Relaxed point defects in NaCuCdGeS4 (I-4)

Each is one defect in a periodic cell, named by the atoms that it adds and removes. Nearby atoms may have rearranged, and its site needn't be the most stable one. Unless it was free, the lattice is the bulk crystal's, which may come from another functional.

One S vacancy (Cd6Cu6Ge6Na6S23, charge +2), relaxed in r2SCAN:
47
Lattice="2.8164 -8.4493 -5.5769 2.8164 8.4493 -5.5769 8.4493 -2.8164 5.5769" pbc="T T T"
Cd 5.548 -2.78 -8.341
S 4.181 -4.462 -6.996
S 7.196 -1.297 -7.034
S 4.267 1.081 -7.036
Cu 5.459 -0.476 -5.954
Na 2.865 2.827 -5.576
Cu 5.506 -5.573 -5.501
Na 8.598 -2.959 -5.509
Na 2.894 -2.69 -5.452
Na 8.192 2.668 -5.388
S 12.424 -4.249 -4.212
S 10.269 -1.452 -4.184
S 4.533 4.317 -4.194
S 4.488 -7.081 -4.127
S 6.74 -4.213 -4.11
S 4.654 -1.202 -4.033
Ge 5.659 -8.458 -2.804
Cd 2.834 -5.622 -2.812
Ge 11.332 -2.882 -2.824
Ge 5.652 -2.808 -2.767
Cd 2.697 0.005 -2.847
Cd 8.396 -5.639 -2.679
Ge 5.321 3.191 -2.518
Cd 8.848 -0.449 -2.418
S 7.173 3.859 -1.606
S 9.836 -9.535 -1.472
S 9.89 -3.923 -1.456
S 1.379 -1.712 -1.482
S 9.822 1.674 -1.486
S 6.943 -7.299 -1.37
S 4.229 -3.931 -1.435
S 4.087 1.795 -1.424
S 7.003 -1.702 -1.343
Cu 8.466 -8.378 -0.054
Na 5.641 0.151 -0.065
Cu 8.481 -2.822 0.011
Cu 2.852 -2.72 -0.048
Cu 8.43 2.78 -0.002
S 9.6 -7.052 1.411
S 7.309 -4.303 1.354
S 3.989 -1.335 1.373
S 9.543 -1.344 1.412
S 7.287 1.468 1.482
Cd 5.737 -2.712 2.622
Ge 8.449 -5.668 2.729
Ge 8.42 0.048 2.786
Na 8.451 -2.788 5.51

One S vacancy (Cd6Cu6Ge6Na6S23, charge -2), relaxed in r2SCAN:
47
Lattice="2.8164 -8.4493 -5.5769 2.8164 8.4493 -5.5769 8.4493 -2.8164 5.5769" pbc="T T T"
Cd 5.732 -2.993 -8.497
Ge 8.477 -0.039 -8.373
Cd 5.58 2.801 -8.251
S 7.126 -1.312 -7.133
S 4.239 -4.533 -7.02
S 4.394 1.013 -6.82
Cu 5.624 -5.667 -5.553
Na 14.07 -2.805 -5.575
Cu 5.578 5.65 -5.582
Na 2.875 -2.818 -5.548
Cu 5.876 -0.28 -5.538
Cu 11.286 -0.021 -5.506
Na 8.192 2.556 -5.331
Na 8.515 -2.588 -5.243
S 4.476 4.106 -4.305
S 4.484 -7.041 -4.064
S 6.749 -4.256 -4.109
S 12.47 -4.27 -4.075
S 4.552 -1.429 -4.071
S 10.335 -1.303 -3.844
Cd 7.672 0.15 -3.614
Ge 5.881 2.745 -2.87
Cd 8.462 -5.641 -2.749
Ge 5.648 -2.872 -2.707
Ge 11.41 -2.84 -2.703
Cd 2.88 0.113 -2.744
Cd 8.404 5.598 -2.743
S 9.695 1.804 -1.616
S 9.845 -9.546 -1.467
S 7.089 -1.683 -1.527
S 1.426 -1.628 -1.503
S 7.03 -7.337 -1.4
S 9.904 -3.948 -1.405
S 4.262 1.756 -1.427
S 4.238 -3.989 -1.348
S 6.936 4.186 -1.27
Na 11.11 0.019 -0.276
Na 5.704 0.022 -0.059
Cu 8.454 2.963 -0.06
Cu 8.425 -2.782 -0.029
S 7.263 -4.218 1.357
S 3.972 -1.384 1.38
S 9.577 -1.389 1.422
S 7.366 1.468 1.432
S 9.61 -6.997 1.488
Ge 8.39 -5.576 2.781
Ge 8.452 0.016 2.768

One Ge vacancy (Cd6Cu6Ge5Na6S24, charge -4), relaxed in r2SCAN:
47
Lattice="2.8164 -8.4493 -5.5769 2.8164 8.4493 -5.5769 8.4493 -2.8164 5.5769" pbc="T T T"
Cd 5.861 -3.029 -8.515
Ge 8.444 -0.001 -8.346
Cd 5.56 2.84 -8.103
S 4.174 -4.492 -7.053
S 7.098 -1.213 -7.045
S 4.211 1.026 -6.877
Cu 5.47 -5.79 -5.563
Na 8.495 -2.973 -5.606
Cu 5.809 -0.089 -5.546
Na 8.227 2.789 -5.421
Na 2.9 2.871 -5.448
S 4.668 4.284 -4.278
S 6.668 -4.303 -4.158
S 4.499 -1.482 -4.148
S 10.198 -1.472 -4.141
S 6.693 1.283 -4.053
S 4.365 -7.01 -3.966
S 12.511 -4.262 -4.02
Cd 8.431 0.04 -2.986
Cd 8.419 -5.672 -2.87
Ge 5.626 -2.85 -2.787
Ge 11.323 -2.856 -2.768
Ge 11.239 2.822 -2.797
Cd 2.958 0.152 -2.722
Cd 8.282 5.582 -2.687
S 1.39 -1.573 -1.591
S 9.826 -9.554 -1.502
S 9.83 -3.978 -1.481
S 7.076 -1.745 -1.478
S 7.006 -7.261 -1.396
S 4.185 -3.832 -1.367
S 9.91 1.653 -1.447
S 4.098 1.801 -1.422
S 7.122 3.909 -1.443
Na 5.682 0.174 -0.261
Na 11.253 -11.246 -0.016
Cu 8.45 -8.441 -0.01
Na 11.229 -5.656 0.002
Cu 8.424 -2.857 -0.003
Cu 2.685 -2.578 -0.001
Cu 8.56 2.988 -0.035
S 7.298 -4.262 1.405
S 9.527 -1.392 1.396
S 4.011 -1.226 1.378
S 7.367 1.467 1.378
S 9.59 -7.092 1.492
Ge 8.426 0.026 2.744

One Ge vacancy (Cd6Cu6Ge5Na6S24, charge -3, atomic moments summing to 0.8 μB), relaxed in r2SCAN:
47
Lattice="2.8164 -8.4493 -5.5769 2.8164 8.4493 -5.5769 8.4493 -2.8164 5.5769" pbc="T T T"
Cd 5.795 -2.962 -8.484
Ge 8.457 0.013 -8.34
Cd 5.59 2.817 -8.145
S 4.172 -4.48 -7.04
S 7.117 -1.211 -7.032
S 4.219 1.014 -6.92
Na 8.544 -3.018 -5.653
Cu 5.526 -5.804 -5.611
Cu 11.242 0.02 -5.572
Cu 5.775 -0.113 -5.547
Na 2.907 2.807 -5.44
Na 8.273 2.822 -5.373
S 4.609 4.312 -4.252
S 6.685 -4.28 -4.167
S 12.472 -4.246 -4.067
S 4.476 -1.48 -4.133
S 10.165 -1.47 -4.14
S 6.705 1.268 -4.099
S 4.4 -7.018 -4.004
Cd 8.41 0.025 -2.941
Cd 8.409 -5.66 -2.847
Ge 11.297 -2.853 -2.781
Ge 5.627 -2.847 -2.791
Ge 11.244 2.795 -2.765
Cd 2.897 0.121 -2.69
Cd 8.355 5.621 -2.682
S 7.146 3.875 -1.565
S 9.834 -9.513 -1.474
S 9.828 -3.968 -1.475
S 7.049 -1.736 -1.456
S 1.399 -1.637 -1.51
S 4.106 1.857 -1.542
S 6.994 -7.248 -1.384
S 4.209 -3.869 -1.377
S 9.899 1.635 -1.411
Na 5.648 0.226 -0.296
Cu 8.521 2.968 -0.079
Na 11.251 -11.235 -0.025
Na 11.197 -5.662 0.016
Cu 8.429 -2.847 -0.01
Cu 2.761 -2.621 0.052
S 9.51 -1.398 1.421
S 4.044 -1.213 1.395
S 7.343 1.472 1.379
S 9.578 -7.106 1.516
S 7.349 -4.248 1.45
Ge 8.424 0.044 2.747

One interstitial S atom (Cd6Cu6Ge6Na6S25, charge -2), loosely relaxed in r2SCAN:
49
Lattice="2.8164 -8.4493 -5.5769 2.8164 8.4493 -5.5769 8.4493 -2.8164 5.5769" pbc="T T T"
Cd 5.542 -2.829 -8.241
Cd 5.451 2.944 -8.156
S 4.163 -4.553 -7.192
S 7.008 -0.967 -7.143
S 4.075 1.192 -6.88
Na 8.405 -2.673 -5.729
Cu 11.28 -0.198 -5.66
Cu 5.557 -5.379 -5.638
Na 2.9 -2.934 -5.599
Cu 5.627 0.056 -5.588
Na 2.737 2.926 -5.265
S 6.847 -4.132 -4.176
S 12.52 -4.047 -4.137
S 4.516 -1.383 -4.134
S 10.101 -1.441 -4.122
S 6.78 1.423 -4.118
S 4.628 4.36 -4.076
S 4.469 -6.524 -3.895
Ge 5.563 -8.222 -2.943
Cd 8.494 -5.676 -2.9
Ge 5.679 -2.784 -2.809
Ge 11.247 -2.808 -2.755
Cd 2.756 -0.025 -2.753
Cd 8.462 -0.021 -2.762
Ge 5.657 2.855 -2.788
Cd 8.897 5.326 -2.177
S 1.376 -1.847 -1.561
S 7.169 -7.431 -1.53
S 9.88 -4.014 -1.452
S 7.096 -1.71 -1.462
S 4.143 1.815 -1.53
S 4.306 -3.877 -1.399
S 9.898 1.637 -1.449
S 7.017 3.876 -1.297
S 10.285 -9.715 -0.895
Na 5.713 0.234 -0.195
Na 5.66 -5.755 -0.148
Cu 8.443 -2.952 -0.006
Cu 2.881 -2.843 0
Cu 8.695 2.924 0.016
Na 0.607 -0.113 0.315
S 3.221 -0.753 0.733
S 9.553 -7.157 1.36
S 7.29 -4.398 1.412
S 9.509 -1.546 1.43
S 7.491 1.559 1.415
S 5.982 -1.265 1.836
Ge 7.893 -0.411 2.596
Ge 8.454 -5.759 2.667

One interstitial Cd atom (Cd7Cu6Ge6Na6S24, charge +1, atomic moments summing to 0.7 μB), relaxed in r2SCAN:
49
Lattice="2.8164 -8.4493 -5.5769 2.8164 8.4493 -5.5769 8.4493 -2.8164 5.5769" pbc="T T T"
Cd 5.641 -2.806 -8.386
Ge 8.212 0.029 -8.374
S 4.276 -4.481 -7.018
S 4.22 1.184 -7.014
S 6.859 -1.12 -6.95
Cu 5.591 -5.641 -5.556
Na 8.433 -2.722 -5.619
Na 2.834 2.879 -5.569
Na 2.86 -2.849 -5.545
Cu 5.523 0.039 -5.527
Na 8.382 2.878 -5.397
S 4.339 -7.008 -4.259
S 6.766 -4.218 -4.229
S 10.192 -1.406 -4.181
S 12.331 -4.276 -4.111
S 4.491 -1.413 -4.082
S 6.7 1.371 -4.083
S 4.552 4.26 -4.133
Cd 8.286 -8.392 -3.055
Cd 2.812 -5.635 -2.798
Ge 5.664 -2.848 -2.84
Ge 11.311 -2.77 -2.795
Cd 8.503 -0.011 -2.841
Ge 5.574 2.795 -2.778
Cd 8.41 5.342 -2.843
Cd 2.792 -0.046 -2.746
Ge 11.302 2.796 -2.748
Cd 8.413 -5.276 -2.639
S 4.322 -4.031 -1.509
S 7.182 -1.81 -1.55
S 9.828 1.704 -1.454
S 9.903 -9.574 -1.445
S 10.002 -3.871 -1.352
S 1.429 -1.737 -1.385
S 4.144 1.71 -1.444
S 6.953 3.902 -1.384
S 7.089 -7.074 -1.295
Na 5.706 -0.063 -0.405
Cu 2.883 -2.981 -0.133
Cu 8.513 -2.813 0.024
Cu 8.425 2.841 -0.033
Na 11.171 5.519 -0.013
Cu 8.471 -8.35 0.059
S 4.055 -1.588 1.313
S 9.633 -1.412 1.436
S 9.617 -7.013 1.492
S 7.428 -4.232 1.459
S 7.35 1.398 1.483
Ge 8.596 -0.015 2.809

One interstitial Ge atom (Cd6Cu6Ge7Na6S24, charge +4), loosely relaxed in r2SCAN:
49
Lattice="2.8164 -8.4493 -5.5769 2.8164 8.4493 -5.5769 8.4493 -2.8164 5.5769" pbc="T T T"
Ge 8.179 0.017 -8.419
Cd 5.618 2.833 -8.351
Cd 5.659 -2.822 -8.343
S 4.26 -4.484 -6.975
S 6.897 -1.012 -7.004
S 4.238 1.19 -6.99
Cu 5.596 -5.704 -5.61
Na 8.308 -2.641 -5.565
Na 2.839 -2.871 -5.495
Cu 5.595 0.148 -5.494
Na 2.977 2.973 -5.506
Cu 11.269 -0.024 -5.394
S 4.398 -7.079 -4.265
S 6.693 -4.257 -4.247
S 4.562 -1.409 -4.18
S 10.142 -1.487 -4.115
S 6.805 1.47 -4.09
S 4.678 4.437 -4.072
S 12.256 -4.383 -3.994
Ge 8.457 -8.496 -2.954
Cd 8.549 -5.057 -2.872
Cd 2.803 -0.084 -2.902
Ge 5.647 -2.831 -2.849
Cd 8.505 -0.01 -2.778
Ge 5.584 2.81 -2.794
Cd 8.312 5.033 -2.784
Ge 11.301 -2.785 -2.706
Ge 11.288 2.799 -2.709
S 7.091 -7.392 -1.6
S 4.07 1.716 -1.592
S 9.808 -9.526 -1.515
S 4.336 -4.026 -1.486
S 7.141 -1.809 -1.54
S 1.439 -1.662 -1.416
S 9.839 1.702 -1.393
S 9.976 -3.888 -1.273
S 6.807 3.891 -1.231
Na 5.671 0.022 -0.515
Cu 2.848 -2.959 -0.188
Cu 8.494 2.973 -0.091
Na 5.762 -5.655 0.018
Cu 8.465 -2.798 0.022
Na 11.062 5.446 0.038
S 9.621 -1.365 1.34
S 9.556 -7.021 1.489
S 7.412 -4.208 1.494
S 4.149 -1.364 1.52
S 7.122 1.298 1.559
Ge 8.703 -0.032 2.796

One interstitial Ge atom (Cd6Cu6Ge7Na6S24, charge +2), loosely relaxed in r2SCAN:
49
Lattice="2.8164 -8.4493 -5.5769 2.8164 8.4493 -5.5769 8.4493 -2.8164 5.5769" pbc="T T T"
Na 5.792 -0.151 -10.949
Cd 6.026 -3.162 -8.074
S 7.056 -1.135 -7.057
S 4.295 1.025 -7.145
S 4.188 -4.571 -6.841
Cu 5.761 -5.593 -5.553
Cu 5.624 -0.049 -5.619
Na 8.455 -2.757 -5.513
Cu 11.288 -0.063 -5.542
S 4.528 4.115 -4.297
S 12.196 -4.183 -4.224
S 6.785 1.375 -4.249
S 4.629 -7.012 -4.126
S 6.798 -4.184 -4.091
S 4.539 -1.412 -4.133
S 10.079 -1.324 -4.076
Ge 5.645 2.747 -2.938
Ge 5.69 -8.484 -2.826
Cd 2.875 -5.636 -2.832
Ge 5.613 -2.813 -2.759
Ge 11.121 -2.754 -2.75
Cd 8.26 -0.078 -2.81
Cd 2.878 -0.047 -2.753
Cd 8.331 -5.524 -2.593
S 9.766 1.699 -1.568
S 6.861 4.115 -1.625
S 1.408 -1.728 -1.465
S 4.251 1.734 -1.51
S 7.115 -7.432 -1.445
S 4.225 -3.96 -1.448
S 9.822 -3.878 -1.351
S 6.967 -1.681 -1.355
S 9.847 -9.799 -1.249
Cu 8.599 3.333 -0.576
Na 11.247 -0.168 -0.16
Na 5.684 -5.678 -0.081
Na 11.237 -5.586 0.045
Cu 2.831 -2.83 -0.038
Na 5.655 0.149 0.036
Cu 8.425 -2.728 0.062
Ge 9.511 1.92 1.208
S 3.957 -1.4 1.348
S 9.566 -7.079 1.441
S 7.331 -4.239 1.391
S 9.572 -1.419 1.542
S 7.341 1.313 1.787
Ge 8.488 -5.606 2.715
Cd 5.647 -2.776 2.652
Ge 8.46 -0.247 3.079

One interstitial Ge atom (Cd6Cu6Ge7Na6S24, charge +3, atomic moments summing to 0.7 μB), loosely relaxed in r2SCAN:
49
Lattice="2.8164 -8.4493 -5.5769 2.8164 8.4493 -5.5769 8.4493 -2.8164 5.5769" pbc="T T T"
Cd 5.655 -2.815 -8.356
Ge 8.196 -0.026 -8.419
S 6.931 -1.069 -6.978
S 4.26 1.178 -7.021
S 4.303 -4.472 -6.938
Cu 5.64 -5.69 -5.561
Na 8.356 -2.725 -5.551
Na 2.877 2.891 -5.596
Na 2.832 -2.838 -5.528
Cu 11.257 0.004 -5.487
Cu 5.59 0.092 -5.52
S 4.414 -7.063 -4.225
S 6.718 -4.256 -4.171
S 4.543 -1.415 -4.151
S 12.333 -4.288 -4.056
S 10.148 -1.445 -4.14
S 6.777 1.444 -4.117
S 4.56 4.289 -4.111
Ge 8.476 -8.495 -3.063
Cd 2.801 -5.595 -2.791
Cd 8.542 -5.189 -2.788
Ge 5.635 -2.824 -2.811
Ge 11.306 -2.765 -2.75
Cd 2.812 -0.075 -2.846
Cd 8.473 -0.008 -2.81
Ge 5.58 2.781 -2.791
Ge 11.269 2.803 -2.752
Cd 8.335 5.178 -2.782
S 7.078 -7.39 -1.588
S 9.856 -9.51 -1.493
S 4.285 -3.992 -1.455
S 7.119 -1.769 -1.509
S 4.116 1.688 -1.52
S 1.419 -1.697 -1.433
S 9.819 1.71 -1.441
S 9.972 -3.844 -1.303
S 6.866 3.878 -1.292
Na 5.673 0.01 -0.363
Cu 2.834 -2.904 -0.076
Na 5.717 -5.661 0.002
Cu 8.46 -2.768 0.031
Cu 8.473 2.889 -0.019
Na 11.143 5.521 -0.012
S 9.626 -1.379 1.404
S 9.552 -7.017 1.452
S 7.381 -4.206 1.457
S 3.889 -1.488 1.471
S 7.366 1.464 1.541
Ge 8.706 0.026 2.813

One interstitial Ge atom (Cd6Cu6Ge7Na6S24, charge +1, atomic moments summing to 0.7 μB), loosely relaxed in r2SCAN:
49
Lattice="2.8164 -8.4493 -5.5769 2.8164 8.4493 -5.5769 8.4493 -2.8164 5.5769" pbc="T T T"
Na 5.58 -0.364 -10.738
Ge 8.504 -0.138 -8.365
Cd 5.806 -3.245 -8.124
S 4.34 1.064 -7.211
S 7.089 -1.312 -7.037
S 4.285 -4.741 -6.608
Cu 5.613 -0.138 -5.711
Na 8.68 -2.868 -5.481
Cu 5.928 -5.773 -5.431
S 11.451 -3.891 -4.57
S 6.718 1.346 -4.333
S 4.493 4.114 -4.306
S 4.502 -1.419 -4.15
S 4.621 -7.174 -4.142
S 6.844 -4.166 -4.064
S 9.999 -1.072 -4.079
S 10.208 -7.017 -3.473
Ge 5.59 2.708 -3.006
Cd 2.924 -5.622 -2.937
Ge 5.609 -2.786 -2.77
Ge 11.048 -2.547 -2.792
Cd 8.181 0.033 -2.776
Cd 2.846 -0.061 -2.724
Cd 8.321 -5.429 -2.446
S 10.091 1.511 -1.714
S 6.915 3.955 -1.716
S 4.23 -3.963 -1.473
S 4.325 1.63 -1.494
S 7.085 -7.441 -1.44
S 1.381 -1.702 -1.442
S 9.801 -3.667 -1.314
S 6.89 -1.589 -1.333
S 9.883 -9.849 -1.187
Cu 8.591 2.843 -0.913
Na 11.364 -5.472 -0.26
Na 5.658 -5.691 -0.074
Na 11.256 -0.233 -0.06
Cu 8.547 -8.449 0.019
Cu 2.835 -2.822 -0.046
Cu 8.342 -2.599 0.112
Na 5.766 0.258 0.262
S 9.778 -6.965 1.25
S 7.371 -4.28 1.349
Ge 9.359 2.438 1.335
S 4.023 -1.452 1.375
S 9.545 -1.371 1.621
Ge 8.617 -5.641 2.613
Cd 5.73 -2.828 2.694
Ge 8.514 -0.213 3.221

S in place of one Na atom (Cd6Cu6Ge6Na5S25, charge +1), loosely relaxed in r2SCAN:
48
Lattice="2.8164 -8.4493 -5.5769 2.8164 8.4493 -5.5769 8.4493 -2.8164 5.5769" pbc="T T T"
S 5.683 0.573 -10.493
Cd 5.704 -2.858 -8.423
Ge 8.559 -0.141 -8.36
Cd 5.421 2.971 -8.23
S 4.246 -4.512 -7.072
S 7.029 -1.12 -7.061
S 4.221 1.098 -7.008
Cu 5.574 -5.67 -5.608
Cu 5.636 -0.031 -5.569
Na 8.423 2.759 -5.598
Na 8.351 -2.863 -5.546
S 12.512 -4.131 -4.21
S 10.157 -1.417 -4.217
S 4.546 4.177 -4.155
S 6.67 -4.347 -4.118
S 4.498 -1.437 -4.144
S 6.737 1.372 -4.121
S 4.459 -6.958 -3.997
Cd 8.493 -5.644 -2.823
Ge 5.596 -2.849 -2.802
Ge 11.268 -2.769 -2.828
Cd 8.461 -0.034 -2.824
Ge 5.617 2.767 -2.771
Cd 8.481 5.54 -2.809
Cd 2.758 -0.093 -2.733
S 9.859 -9.563 -1.539
S 7.066 -7.341 -1.499
S 9.881 -3.937 -1.517
S 7.064 -1.754 -1.509
S 9.853 1.67 -1.497
S 4.209 -3.934 -1.419
S 1.285 -1.693 -1.403
S 4.206 1.627 -1.425
S 7.01 3.929 -1.429
Cu 8.485 -8.469 -0.091
Cu 2.766 -2.802 -0.059
Na 11.272 -5.642 -0.049
Cu 8.467 -2.839 -0.045
Na 5.748 -0.007 -0.004
Na 11.246 -0.007 0.002
Cu 8.565 2.901 -0.021
S 9.532 -7.02 1.372
S 7.325 -4.25 1.373
S 3.979 -1.469 1.373
S 9.588 -1.459 1.414
S 7.451 1.491 1.417
Ge 8.502 -0.024 2.727
Ge 8.439 -5.623 2.755

S in place of one Na atom (Cd6Cu6Ge6Na5S25, charge +3), loosely relaxed in r2SCAN:
48
Lattice="2.8164 -8.4493 -5.5769 2.8164 8.4493 -5.5769 8.4493 -2.8164 5.5769" pbc="T T T"
Cd 5.843 -2.971 -8.287
S 4.317 1.07 -7.135
S 4.272 -4.472 -6.972
S 7.033 -1.1 -7.046
Na 8.389 -2.905 -5.615
Cu 5.603 -0.038 -5.565
Na 2.874 2.678 -5.565
Cu 5.675 -5.625 -5.538
Cu 5.67 5.66 -5.464
S 12.678 -4.503 -4.457
S 10.163 -1.426 -4.278
S 4.511 -7.047 -4.244
S 6.781 1.378 -4.189
S 6.663 -4.203 -4.071
S 4.42 -1.325 -4.064
S 4.584 4.119 -4.149
Cd 2.815 -5.634 -2.917
Cd 8.346 -0.148 -2.904
Ge 11.099 2.698 -2.853
Ge 5.627 -8.423 -2.809
Cd 8.398 -5.595 -2.771
Ge 5.526 -2.776 -2.757
Ge 11.194 -2.666 -2.778
Ge 5.734 2.774 -2.786
Cd 2.867 0.19 -2.695
S 4.033 -3.865 -1.493
S 9.834 -3.844 -1.507
S 9.848 1.449 -1.533
S 7.129 3.95 -1.476
S 9.842 -9.403 -1.442
S 6.978 -7.254 -1.449
S 7.001 -1.732 -1.426
S 4.351 1.739 -1.347
S 1.207 -1.758 -1.101
Cu 8.51 2.671 -0.178
Na 11.268 -5.525 -0.057
Cu 8.4 -8.348 -0.035
Na 5.557 -5.496 -0.032
Cu 8.423 -2.788 0.015
S 11.134 5.068 -0.039
Na 5.806 0.068 0.116
S 9.579 -6.965 1.402
S 3.977 -1.336 1.438
S 7.336 -4.185 1.488
S 9.543 -1.418 1.514
S 7.454 1.606 1.53
Cd 5.663 -2.709 2.842
Ge 8.495 0.083 2.818

S in place of one Na atom (Cd6Cu6Ge6Na5S25, charge -1), relaxed in r2SCAN:
48
Lattice="2.8164 -8.4493 -5.5769 2.8164 8.4493 -5.5769 8.4493 -2.8164 5.5769" pbc="T T T"
Cd 5.738 -2.619 -8.558
Cd 5.672 2.616 -8.481
Ge 8.461 -0.034 -8.365
S 4.596 -4.48 -7.17
S 7.057 -1.122 -6.991
S 4.248 1.052 -6.991
Na 2.918 -3.156 -5.598
Cu 5.712 -5.794 -5.543
Na 8.319 -2.866 -5.488
Cu 5.624 -0.069 -5.517
Na 8.473 2.869 -5.479
Cu 10.969 -0.205 -5.328
S 4.472 -7.273 -4.265
S 12.521 -3.951 -4.247
S 4.537 4.171 -4.157
S 4.538 -1.568 -4.127
S 6.743 1.368 -4.105
S 6.785 -4.428 -4.007
S 9.884 -1.517 -3.848
Ge 5.571 2.74 -2.765
Cd 8.626 -5.843 -2.731
Ge 5.636 -2.966 -2.739
Ge 11.266 -2.886 -2.733
Cd 2.853 -0.155 -2.714
Cd 8.303 0.027 -2.573
Cd 8.508 5.488 -2.524
S 9.749 -8.656 -2.17
S 4.136 -4.043 -1.465
S 9.841 1.785 -1.472
S 9.971 -4.126 -1.356
S 4.296 1.502 -1.385
S 6.883 3.907 -1.388
S 6.992 -7.382 -1.343
S 6.984 -1.817 -1.335
S 1.333 -1.636 -1.305
S 9.746 -10.106 -0.678
Na 11.346 0.075 -0.171
Cu 8.643 3.151 -0.115
Cu 8.551 -2.899 -0.029
Cu 2.842 -2.777 -0.004
Na 5.771 -0.071 0.274
S 7.656 1.593 1.193
S 9.809 -1.471 1.32
S 9.502 -7.151 1.479
S 7.402 -4.161 1.521
S 3.996 -1.527 1.572
Ge 8.888 0.192 2.487
Ge 8.534 -5.618 2.82

S in place of one Na atom (Cd6Cu6Ge6Na5S25, charge -3), loosely relaxed in r2SCAN:
48
Lattice="2.8164 -8.4493 -5.5769 2.8164 8.4493 -5.5769 8.4493 -2.8164 5.5769" pbc="T T T"
Cd 5.271 2.615 -8.681
Cd 5.653 -2.667 -8.635
S 7.067 -1.006 -7.241
S 4.678 -4.166 -6.999
S 4.158 1.093 -6.974
Na 8.578 -2.63 -5.787
Cu 6.157 -5.26 -5.719
Cu 5.692 -0.003 -5.655
Na 2.922 -3.002 -5.506
Cu 11.103 -0.194 -5.477
S 3.343 -7.17 -5.064
S 12.317 -4.08 -4.254
S 4.54 4.153 -4.315
S 4.568 -1.399 -4.16
S 6.831 1.358 -4.191
S 5.177 -6.719 -4.105
S 7.116 -4.04 -4.06
S 9.974 -1.42 -3.884
Ge 5.835 -8.488 -2.894
Cd 2.677 -0.135 -2.852
Ge 5.579 2.736 -2.916
Cd 8.636 -5.721 -2.789
Ge 5.654 -2.854 -2.843
Ge 11.133 2.819 -2.772
Cd 8.347 5.476 -2.768
Ge 11.205 -2.916 -2.731
Cd 8.296 -0.031 -2.578
S 4.079 -4.048 -1.757
S 4.194 1.601 -1.604
S 7.158 -7.398 -1.453
S 6.899 3.8 -1.48
S 1.218 -1.682 -1.397
S 9.761 1.701 -1.376
S 9.891 -4.049 -1.304
S 6.894 -1.769 -1.299
S 9.494 -10.074 -1.126
Na 5.537 -5.677 -0.261
Cu 2.803 -2.883 -0.228
Cu 8.386 -2.911 0.04
Na 11.096 -0.077 0.071
Na 5.584 0.11 0.064
Cu 8.356 2.822 0.103
S 3.964 -1.556 1.317
S 9.352 -6.988 1.357
S 7.152 -4.338 1.384
S 9.499 -1.553 1.477
S 7.369 1.318 1.488
Ge 8.442 -0.165 3.24

S in place of one Na atom (Cd6Cu6Ge6Na5S25, charge +2, atomic moments summing to 0.8 μB), relaxed in r2SCAN:
48
Lattice="2.8164 -8.4493 -5.5769 2.8164 8.4493 -5.5769 8.4493 -2.8164 5.5769" pbc="T T T"
Cd 5.853 -2.924 -8.31
S 4.308 1.088 -7.128
S 4.292 -4.45 -6.998
S 7.038 -1.085 -7.03
Na 8.411 -2.895 -5.654
Cu 5.593 -0.008 -5.568
Na 2.856 2.69 -5.57
Cu 5.664 -5.608 -5.536
Cu 5.669 5.674 -5.453
S 12.616 -4.512 -4.398
S 10.189 -1.443 -4.296
S 4.513 -7.06 -4.241
S 6.786 1.367 -4.173
S 4.583 4.113 -4.151
S 6.685 -4.172 -4.093
S 4.422 -1.331 -4.067
Cd 2.858 -5.65 -2.909
Cd 8.389 -0.161 -2.914
Ge 5.621 -8.398 -2.803
Cd 8.383 -5.594 -2.766
Ge 5.539 -2.777 -2.757
Ge 11.255 -2.717 -2.83
Ge 11.14 2.704 -2.814
Ge 5.733 2.773 -2.785
Cd 2.879 0.197 -2.713
S 4.052 -3.855 -1.477
S 9.864 -3.859 -1.528
S 9.834 1.458 -1.527
S 7.136 3.94 -1.488
S 9.852 -9.359 -1.428
S 6.956 -7.226 -1.425
S 7.018 -1.73 -1.427
S 4.344 1.741 -1.344
S 1.174 -1.794 -1.102
Cu 8.478 2.662 -0.157
S 10.971 5.009 -0.191
Cu 8.396 -8.311 -0.019
Na 11.261 -5.551 -0.049
Na 5.552 -5.476 0.011
Cu 8.45 -2.799 0.005
Na 5.76 0.029 0.105
S 9.592 -6.985 1.432
S 7.361 -4.194 1.496
S 3.978 -1.358 1.487
S 9.544 -1.41 1.519
S 7.4 1.566 1.51
Ge 8.486 0.101 2.823
Cd 5.72 -2.704 2.87

S in place of one Na atom (Cd6Cu6Ge6Na5S25, charge -2, atomic moments summing to 0.7 μB), loosely relaxed in r2SCAN:
48
Lattice="2.8164 -8.4493 -5.5769 2.8164 8.4493 -5.5769 8.4493 -2.8164 5.5769" pbc="T T T"
Cd 5.59 -2.763 -8.592
Cd 5.275 2.66 -8.624
S 7.008 -1.088 -7.2
S 4.446 -4.378 -7.056
S 4.14 1.072 -6.985
Na 8.525 -2.69 -5.761
Cu 6.04 -5.329 -5.731
Cu 5.671 -0.001 -5.645
Na 2.888 -2.95 -5.524
Cu 11.217 -0.17 -5.495
S 3.409 -7.132 -4.959
S 12.361 -4.108 -4.275
S 4.531 4.166 -4.258
S 4.524 -1.377 -4.157
S 6.824 1.375 -4.206
S 7.001 -4.061 -4.114
S 5.207 -6.766 -3.978
S 10.045 -1.438 -3.999
Ge 5.619 2.752 -2.892
Ge 5.818 -8.572 -2.817
Cd 8.507 -5.707 -2.773
Ge 11.222 -2.922 -2.777
Ge 5.613 -2.831 -2.843
Cd 2.682 -0.124 -2.779
Cd 8.353 -0.043 -2.684
Ge 11.152 2.841 -2.749
Cd 8.425 5.513 -2.707
S 4.068 -4.008 -1.706
S 4.221 1.619 -1.575
S 6.959 3.821 -1.455
S 7.135 -7.432 -1.398
S 9.864 -4.041 -1.372
S 6.935 -1.752 -1.362
S 9.783 1.666 -1.399
S 9.72 -9.846 -1.273
S 1.198 -1.645 -1.345
Na 5.554 -5.639 -0.236
Cu 2.781 -2.856 -0.182
Cu 8.385 -2.907 0.012
Na 11.152 -0.073 0.055
Na 5.575 0.045 0.053
Cu 8.403 2.8 0.077
S 9.386 -6.945 1.387
S 7.178 -4.302 1.412
S 3.984 -1.591 1.384
S 9.519 -1.545 1.45
S 7.315 1.356 1.483
Ge 8.427 -0.121 2.978
